Relaxed surfaces of Pd6Ge2Te (P-62c)

Miller indices refer to the conventional cell with roughly a = 6.9 Å, c = 7.0 Å. A slab's termination, or an adsorbate's site, needn't be the most stable one. Unless it was free, the lattice is the bulk crystal's, which may come from another functional.

A (10-12) slab with CO added as an adsorbate (CGe12OPd36Te6), relaxed in RPBE with the first 33 atoms held:
56
Lattice="7.0155 0 0 0 14.0979 0 0 0 23.446" pbc="T T F"
Te 0.447 11.579 6.346
Pd 1.89 1.072 6.484
Pd 1.355 4.058 6.618
Te 0.033 6.476 6.659
Pd 4.885 11.236 6.702
Pd 6.166 13.78 7.122
Pd 2.638 6.759 7.167
Ge 3.614 13.432 7.176
Ge 6.824 2.098 7.267
Ge 3.676 9.062 7.317
Pd 4.293 1.973 7.52
Pd 0.631 9.034 7.48
Ge 3.472 4.446 7.849
Pd 5.937 4.319 8.131
Pd 2.462 11.245 8.127
Pd 5.14 7.073 8.568
Pd 1.424 13.844 8.889
Pd 1.799 2.777 9.061
Pd 5.367 9.938 9.073
Pd 1.076 5.803 9.305
Pd 4.719 12.728 9.399
Pd 2.523 8.446 9.51
Pd 6.13 1.299 9.638
Ge 6.973 8.243 10.094
Te 3.488 0.992 10.207
Pd 4.304 3.625 10.473
Ge 6.894 3.625 10.473
Pd 0.811 10.674 10.473
Ge 3.388 10.674 10.473
Te 3.488 6.257 10.739
Ge 6.973 13.104 10.852
Pd 6.13 5.951 11.308
Pd 2.523 12.901 11.436
Pd 4.709 8.62 11.553
Pd 1.09 1.451 11.659
Pd 1.81 4.406 11.856
Pd 5.367 11.416 11.885
Pd 1.465 7.435 12.177
Pd 5.132 0.217 12.395
Pd 6.007 2.975 12.842
Pd 2.419 10.129 12.803
Ge 3.51 2.765 13.06
Pd 4.311 5.308 13.385
Pd 0.604 12.408 13.446
Ge 6.854 5.229 13.609
Ge 3.697 12.322 13.634
Pd 2.642 0.517 13.819
Pd 6.168 7.614 13.841
Ge 3.569 7.895 13.766
Pd 4.807 10.1 14.243
Te 0.05 0.862 14.338
Pd 1.427 3.287 14.507
Te 0.384 9.896 14.569
Pd 1.947 6.025 14.657
C 2.191 4.479 16.018
O 2.593 4.37 17.111

A (10-12) slab with CO added as an adsorbate (CGe12OPd36Te6), relaxed in RPBE with the first 33 atoms held:
56
Lattice="7.0155 0 0 0 14.0979 0 0 0 23.446" pbc="T T F"
Te 0.447 11.579 6.346
Pd 1.89 1.072 6.484
Pd 1.355 4.058 6.618
Te 0.033 6.476 6.659
Pd 4.885 11.236 6.702
Pd 6.166 13.78 7.122
Pd 2.638 6.759 7.167
Ge 3.614 13.432 7.176
Ge 6.824 2.098 7.267
Ge 3.676 9.062 7.317
Pd 4.293 1.973 7.52
Pd 0.631 9.034 7.48
Ge 3.472 4.446 7.849
Pd 5.937 4.319 8.131
Pd 2.462 11.245 8.127
Pd 5.14 7.073 8.568
Pd 1.424 13.844 8.889
Pd 1.799 2.777 9.061
Pd 5.367 9.938 9.073
Pd 1.076 5.803 9.305
Pd 4.719 12.728 9.399
Pd 2.523 8.446 9.51
Pd 6.13 1.299 9.638
Ge 6.973 8.243 10.094
Te 3.488 0.992 10.207
Pd 4.304 3.625 10.473
Ge 6.894 3.625 10.473
Pd 0.811 10.674 10.473
Ge 3.388 10.674 10.473
Te 3.488 6.257 10.739
Ge 6.973 13.104 10.852
Pd 6.13 5.951 11.308
Pd 2.523 12.901 11.436
Pd 4.732 8.634 11.537
Pd 1.104 1.441 11.645
Pd 1.804 4.436 11.823
Pd 5.358 11.434 11.862
Pd 1.454 7.543 12.1
Pd 5.175 0.258 12.429
Pd 2.469 10.211 12.821
Ge 3.65 2.622 12.929
Pd 6.127 3.022 12.858
Pd 0.54 12.445 13.449
Pd 4.298 5.091 13.714
Ge 6.882 5.236 13.697
Ge 3.608 8.014 13.724
Ge 3.781 12.362 13.656
Pd 2.655 0.493 13.807
Pd 6.183 7.612 13.827
Pd 4.893 10.152 14.243
Te 0.123 0.931 14.368
Pd 1.73 3.37 14.423
Pd 1.966 6.234 14.539
Te 0.45 9.887 14.58
C 3.041 4.722 15.496
O 3.425 4.557 16.602

A (10-12) slab with CO added as an adsorbate (CGe12OPd36Te6), relaxed in RPBE with the first 33 atoms held:
56
Lattice="7.0155 0 0 0 14.0979 0 0 0 23.446" pbc="T T F"
Te 0.447 11.579 6.346
Pd 1.89 1.072 6.484
Pd 1.355 4.058 6.618
Te 0.033 6.476 6.659
Pd 4.885 11.236 6.702
Pd 6.166 13.78 7.122
Pd 2.638 6.759 7.167
Ge 3.614 13.432 7.176
Ge 6.824 2.098 7.267
Ge 3.676 9.062 7.317
Pd 4.293 1.973 7.52
Pd 0.631 9.034 7.48
Ge 3.472 4.446 7.849
Pd 5.937 4.319 8.131
Pd 2.462 11.245 8.127
Pd 5.14 7.073 8.568
Pd 1.424 13.844 8.889
Pd 1.799 2.777 9.061
Pd 5.367 9.938 9.073
Pd 1.076 5.803 9.305
Pd 4.719 12.728 9.399
Pd 2.523 8.446 9.51
Pd 6.13 1.299 9.638
Ge 6.973 8.243 10.094
Te 3.488 0.992 10.207
Pd 4.304 3.625 10.473
Ge 6.894 3.625 10.473
Pd 0.811 10.674 10.473
Ge 3.388 10.674 10.473
Te 3.488 6.257 10.739
Ge 6.973 13.104 10.852
Pd 6.13 5.951 11.308
Pd 2.523 12.901 11.436
Pd 4.731 8.626 11.53
Pd 1.077 1.465 11.646
Pd 1.795 4.478 11.9
Pd 5.365 11.415 11.874
Pd 1.48 7.425 12.154
Pd 5.14 0.181 12.377
Pd 5.917 2.934 12.825
Pd 2.439 10.101 12.805
Ge 3.453 2.807 13.096
Pd 4.275 5.301 13.412
Pd 0.623 12.324 13.458
Ge 6.838 5.165 13.648
Ge 3.676 12.289 13.633
Ge 3.602 7.917 13.741
Pd 2.638 0.493 13.787
Pd 6.165 7.576 13.81
Pd 4.858 10.1 14.229
Te 0.028 0.779 14.292
Pd 1.334 3.188 14.34
Te 0.422 9.794 14.592
Pd 1.873 6.223 14.677
C 2.116 5.85 16.565
O 2.29 5.636 17.685
